Relaxed surfaces of Bi12Y2Te5Se2O26 (Fmm2)

Miller indices refer to the conventional cell with roughly a = 35.1 Å, b = 16.4 Å, c = 5.5 Å. A slab's termination, or an adsorbate's site, needn't be the most stable one. Unless it was free, the lattice is the bulk crystal's, which may come from another functional.

A (100) slab (12 Bi, 26 O, 2 Se, 5 Te and 2 Y atoms), relaxed in r2SCAN+rVV10:
47
Lattice="5.511 0 0 -2.7555 8.2481 0 0 0 31.2008" pbc="T T F"
O 4.132 1.611 7.738
O 1.377 6.638 7.738
Bi 5.437 0 8.367
Te 2.737 2.707 8.406
Te -0.018 5.541 8.406
O 3.776 3.736 9.539
O 1.02 4.512 9.539
O 1.963 1.517 9.634
O -0.793 6.731 9.634
O 4.795 0 10.264
Y 2.742 0 11.28
Bi -0.032 2.688 11.297
Bi 2.724 5.56 11.297
O 1.368 4.099 12.446
O 4.123 4.149 12.446
O 1.328 1.368 12.52
O 4.052 1.435 12.519
O 1.297 6.813 12.519
O -1.428 6.88 12.52
Bi 5.489 0 13.735
Bi 2.727 2.77 13.766
Bi -0.028 5.478 13.766
Te 2.664 0 15.6
Se -0.069 2.762 15.6
Se 2.687 5.486 15.6
Bi 2.727 2.77 17.435
Bi -0.028 5.478 17.435
Bi 5.489 0 17.466
O 1.328 1.368 18.681
O 4.052 1.435 18.681
O 1.297 6.813 18.681
O -1.428 6.88 18.681
O 1.368 4.099 18.754
O 4.123 4.149 18.754
Y 2.742 0 19.921
Bi -0.032 2.688 19.904
Bi 2.724 5.56 19.904
O 4.795 0 20.936
O 1.963 1.517 21.566
O -0.793 6.731 21.566
O 3.776 3.736 21.662
O 1.02 4.512 21.662
Bi 5.437 0 22.833
Te 2.737 2.707 22.795
Te -0.018 5.541 22.795
O 4.132 1.611 23.462
O 1.377 6.638 23.462
